Relaxed structures: Pmn21 WTe2(001) on Pm-3m PbTiO3(110)

5 cells of WTe2(001) on 5 of PbTiO3(110), with [2-10] along [1-1-2]; the film is strained by +3.2% and −3.6% in the plane and +0.9% along its normal. The learned potential PET-MAD placed the film on the substrate, for up to three pairs of terminations. DFT then relaxed up to 6 Å on each side of the interface, with the rest of the substrate held and the rest of the film rigid, and the same atoms of each slab alone.

The interface (105 O, 35 Pb, 40 Te, 35 Ti and 20 W atoms), relaxed in r2SCAN+rVV10:
235
Lattice="-7.8592 5.5573 0 -3.9296 -11.1145 0 0 0 48" pbc="T T F"
O -5.882 -7.281 7.438
O -9.811 -1.724 7.438
O -5.882 -1.724 7.438
O -1.952 -1.724 7.438
O -5.882 3.833 7.438
Pb -7.841 -6.163 7.896
Pb -3.912 -6.163 7.896
Pb -7.841 -0.605 7.896
Pb -3.912 -0.605 7.896
Pb -7.841 4.952 7.896
O -7.85 -8.257 8.893
O -3.921 -8.257 8.893
O -7.85 -2.7 8.893
O -3.921 -2.7 8.893
O -7.85 2.857 8.893
Ti -5.879 -8.278 9.072
Ti -9.809 -2.72 9.072
Ti -5.879 -2.72 9.072
Ti -1.95 -2.72 9.072
Ti -5.879 2.837 9.072
O -9.815 -4.332 10.048
O -5.886 -4.332 10.048
O -1.956 -4.332 10.048
O -5.886 1.226 10.048
O -1.956 1.226 10.048
O -5.897 -7.032 10.344
O -9.826 -1.475 10.344
O -5.897 -1.475 10.344
O -1.967 -1.475 10.344
O -5.897 4.083 10.344
Ti -9.736 -5.409 11.548
Ti -5.807 -5.409 11.548
Ti -9.736 0.149 11.548
Ti -5.807 0.149 11.548
Ti -1.877 0.149 11.548
O -7.867 -5.603 11.687
O -3.938 -5.603 11.687
O -7.867 -0.046 11.687
O -3.938 -0.046 11.687
O -7.867 5.512 11.687
Pb -7.815 -8.081 11.764
Pb -3.885 -8.081 11.764
Pb -7.815 -2.524 11.764
Pb -3.885 -2.524 11.764
Pb -7.815 3.034 11.764
O -5.894 -6.947 13.006
O -9.824 -4.168 13.006
O -5.894 -4.168 13.006
O -1.965 -4.168 13.006
O -9.824 -1.389 13.006
O -5.894 -1.389 13.006
O -1.965 -1.389 13.006
O -5.894 1.389 13.006
O -1.965 1.389 13.006
O -5.894 4.168 13.006
Ti -5.894 -8.336 14.396
O -3.93 -8.336 14.396
Pb -7.859 -5.557 14.396
Pb -3.93 -5.557 14.396
Ti -9.824 -2.779 14.396
O -7.859 -2.779 14.396
Ti -5.894 -2.779 14.396
O -3.93 -2.779 14.396
Ti -1.965 -2.779 14.396
Pb -7.859 0 14.396
Pb -3.93 0 14.396
Pb 0 0 14.396
O -7.859 2.779 14.396
Ti -5.894 2.779 14.396
O -3.93 2.779 14.396
O -5.894 -6.947 15.785
O -9.824 -4.168 15.785
O -5.894 -4.168 15.785
O -1.965 -4.168 15.785
O -9.824 -1.389 15.785
O -5.894 -1.389 15.785
O -1.965 -1.389 15.785
O -5.894 1.389 15.785
O -1.965 1.389 15.785
O -5.894 4.168 15.785
Pb -3.93 -8.336 17.174
Ti -9.824 -5.557 17.174
O -7.859 -5.557 17.174
Ti -5.894 -5.557 17.174
O -3.93 -5.557 17.174
Ti -1.965 -5.557 17.174
Pb -7.859 -2.779 17.174
Pb -3.93 -2.779 17.174
O -7.859 0 17.174
Ti -5.894 0 17.174
O -3.93 0 17.174
Ti -1.965 0 17.174
O 0 0 17.174
Pb -7.859 2.779 17.174
Pb -3.93 2.779 17.174
O -5.894 -6.947 18.564
O -9.824 -4.168 18.564
O -5.894 -4.168 18.564
O -1.965 -4.168 18.564
O -9.824 -1.389 18.564
O -5.894 -1.389 18.564
O -1.965 -1.389 18.564
O -5.894 1.389 18.564
O -1.965 1.389 18.564
O -5.894 4.168 18.564
Ti -5.894 -8.336 19.953
O -3.93 -8.336 19.953
Pb -7.859 -5.557 19.953
Pb -3.93 -5.557 19.953
Ti -9.824 -2.779 19.953
O -7.859 -2.779 19.953
Ti -5.894 -2.779 19.953
O -3.93 -2.779 19.953
Ti -1.965 -2.779 19.953
Pb -7.859 0 19.953
Pb -3.93 0 19.953
Pb 0 0 19.953
O -7.859 2.779 19.953
Ti -5.894 2.779 19.953
O -3.93 2.779 19.953
O -5.857 -6.948 21.299
O -9.898 -1.399 21.302
O -5.854 -1.441 21.318
O -1.99 -1.37 21.277
O -5.918 4.14 21.299
O -5.888 -9.725 21.407
O -9.86 -4.182 21.379
O -5.896 -4.181 21.411
O -1.974 -4.152 21.409
O -5.888 1.352 21.361
Pb -7.881 -8.206 22.641
Pb -3.938 -8.168 22.578
O -7.865 -5.647 22.635
Pb -3.892 -2.619 22.582
Pb -7.834 -2.613 22.722
O -7.863 -0.16 22.685
Ti -1.933 0.045 22.736
Pb -7.77 2.902 22.693
O -3.978 -5.567 22.835
Ti -9.767 -5.452 22.788
Ti -5.924 -5.489 22.773
O -3.912 -0.089 22.78
Ti -9.758 0.11 22.802
Ti -5.897 0.096 22.815
O -7.866 5.438 22.794
O -5.923 -7.199 23.925
O -1.942 -1.666 23.879
O -5.832 3.99 23.929
O -10.055 -1.53 23.958
O -5.809 -1.505 24.072
O -5.885 1.257 24.194
O -1.865 -4.452 24.332
O -9.855 -4.396 24.291
O -5.98 -4.496 24.413
O -2.001 1.018 24.385
O -7.976 -2.682 25.172
Ti -5.712 -2.82 25.331
Ti -9.877 -2.664 25.34
Pb -3.825 -5.509 25.418
Ti -1.84 -2.594 25.424
Ti -5.849 3.002 25.429
Ti -5.941 -8.148 25.45
O -3.832 -3.067 25.513
Pb -3.869 0.089 25.488
Pb -3.962 -11.017 25.555
O -4.048 -8.568 25.631
O -3.91 2.441 25.607
O -7.761 2.785 25.566
Pb -7.751 -0.656 26.33
O -1.998 -1.206 26.497
O -9.527 -6.785 26.614
O -6.051 -6.818 26.635
Pb -7.769 -5.405 26.676
O -9.786 -1.544 26.749
O -6.141 -2.244 26.938
Te -3.819 -7.236 29.19
Te -10.906 -5.015 29.193
Te -4.587 -3.91 29.188
Te -5.349 -0.562 29.22
Te -6.182 2.717 29.194
Te -7.305 -6.147 29.846
Te -8.083 -2.812 29.793
Te -1.802 -1.72 29.814
Te -8.863 0.513 29.807
Te -2.58 1.613 29.784
W -4.051 -9.054 31.174
W -4.831 -5.729 31.179
W -5.612 -2.404 31.164
W -6.405 0.931 31.201
W -7.186 4.251 31.159
W -9.281 -4.778 31.368
W -2.974 -3.701 31.381
W -10.051 -1.468 31.367
W -3.749 -0.351 31.39
W -4.551 2.964 31.361
Te -6.018 -7.714 32.733
Te -6.803 -4.369 32.734
Te -7.581 -1.055 32.739
Te -1.281 0.066 32.731
Te -8.366 2.293 32.747
Te -9.5 -6.622 33.334
Te -3.207 -5.519 33.357
Te -10.29 -3.282 33.355
Te -3.998 -2.185 33.357
Te -4.771 1.162 33.365
Te -5.096 -9.246 36.413
Te -5.882 -5.912 36.413
Te -6.668 -2.578 36.413
Te -7.454 0.757 36.413
Te -8.239 4.091 36.413
Te -9.434 -4.802 37.019
Te -3.147 -3.69 37.019
Te -10.22 -1.467 37.019
Te -3.933 -0.356 37.019
Te -4.719 2.978 37.019
W -4.055 -10.754 38.395
W -4.841 -7.42 38.395
W -5.627 -4.086 38.395
W -6.413 -0.751 38.395
W -7.199 2.583 38.395
W -7.491 -6.132 38.589
W -8.277 -2.798 38.589
W -1.99 -1.686 38.589
W -9.063 0.537 38.589
W -2.776 1.648 38.589
Te -9.969 -6.531 39.977
Te -3.682 -5.419 39.977
Te -10.755 -3.196 39.977
Te -4.467 -2.085 39.977
Te -5.253 1.25 39.977
Te -6.45 -7.642 40.569
Te -7.236 -4.307 40.569
Te -8.022 -0.973 40.569
Te -1.735 0.138 40.569
Te -8.808 2.361 40.569

The strained slab of Pmn21 WTe2(001) alone (40 Te and 20 W atoms), relaxed in r2SCAN+rVV10:
60
Lattice="-7.8592 5.5573 0 -3.9296 -11.1145 0 0 0 25.6" pbc="T T F"
Te -3.584 -7.044 7.117
Te -10.658 -4.821 7.119
Te -4.371 -3.71 7.119
Te -5.157 -0.375 7.118
Te -5.943 2.958 7.118
Te -6.283 -9.296 7.725
Te -7.068 -5.962 7.721
Te -7.855 -2.628 7.722
Te -1.567 -1.516 7.72
Te -8.641 0.707 7.721
W -3.82 -8.863 9.096
W -4.604 -5.532 9.095
W -5.392 -2.195 9.096
W -6.178 1.138 9.095
W -6.963 4.472 9.096
W -8.249 -7.936 9.292
W -9.032 -4.608 9.291
W -2.746 -3.491 9.292
W -9.818 -1.271 9.291
W -3.531 -0.164 9.291
Te -5.782 -7.509 10.657
Te -6.567 -4.177 10.657
Te -7.353 -0.841 10.659
Te -1.066 0.269 10.657
Te -8.139 2.493 10.658
Te -9.264 -6.427 11.273
Te -2.974 -5.315 11.271
Te -10.046 -3.092 11.27
Te -3.763 -1.981 11.273
Te -4.546 1.353 11.269
Te -4.751 -9.04 14.328
Te -5.537 -5.706 14.328
Te -6.323 -2.372 14.328
Te -7.109 0.963 14.328
Te -7.895 4.297 14.328
Te -8.303 -7.93 14.934
Te -9.089 -4.596 14.934
Te -2.802 -3.484 14.934
Te -9.875 -1.261 14.934
Te -3.588 -0.15 14.934
W -4.496 -7.214 16.31
W -11.569 -4.991 16.31
W -5.282 -3.879 16.31
W -6.068 -0.545 16.31
W -6.854 2.789 16.31
W -6.361 -9.26 16.504
W -7.146 -5.926 16.504
W -7.932 -2.592 16.504
W -1.645 -1.48 16.504
W -8.718 0.743 16.504
Te -9.624 -6.324 17.892
Te -3.337 -5.213 17.892
Te -10.41 -2.99 17.892
Te -4.122 -1.879 17.892
Te -4.909 1.456 17.892
Te -6.105 -7.436 18.484
Te -6.891 -4.101 18.484
Te -7.677 -0.767 18.484
Te -1.39 0.345 18.484
Te -8.463 2.568 18.484
